Relaxed structures: RbScTe2

In RbScTe2, every Sc atom was replaced by Y or Sb. Each began in the structure of RbScTe2, and the atoms and the lattice relaxed within its symmetry.

RbYTe2 (R-3m), relaxed in r2SCAN (VASP):
{"group": "R-3m", "cell": {"a": 4.521, "c": 25.512}, "sites": [["Rb", "3a", 0, 0, 0], ["Te", "6c", 0, 0, 0.2334], ["Y", "3b", 0, 0, 0.5]]}

RbYTe2 (R-3m), relaxed in HSE06 (VASP):
{"group": "R-3m", "cell": {"a": 4.508, "c": 25.535}, "sites": [["Rb", "3a", 0, 0, 0], ["Te", "6c", 0, 0, 0.233], ["Y", "3b", 0, 0, 0.5]]}

RbSbTe2 (R-3m), relaxed in HSE06 (VASP):
{"group": "R-3m", "cell": {"a": 4.485, "c": 25.695}, "sites": [["Rb", "3a", 0, 0, 0], ["Sb", "3b", 0, 0, 0.5], ["Te", "6c", 0, 0, 0.232]]}

RbYTe2 (R-3m), held on the lattice of RbScTe2, relaxed in r2SCAN (VASP):
{"group": "R-3m", "cell": {"a": 4.337, "c": 25.345}, "sites": [["Rb", "3a", 0, 0, 0], ["Te", "6c", 0, 0, 0.2355], ["Y", "3b", 0, 0, 0.5]]}

RbYTe2 (R-3m), held on the lattice of RbScTe2, relaxed in PBEsol (Quantum ESPRESSO):
{"group": "R-3m", "cell": {"a": 4.258, "c": 25.055}, "sites": [["Rb", "3a", 0, 0, 0], ["Te", "6c", 0, 0, 0.2362], ["Y", "3b", 0, 0, 0.5]]}

RbYTe2 (R-3m), held on the lattice of RbScTe2, relaxed in HSE06 (VASP):
{"group": "R-3m", "cell": {"a": 4.324, "c": 25.354}, "sites": [["Rb", "3a", 0, 0, 0], ["Te", "6c", 0, 0, 0.2353], ["Y", "3b", 0, 0, 0.5]]}
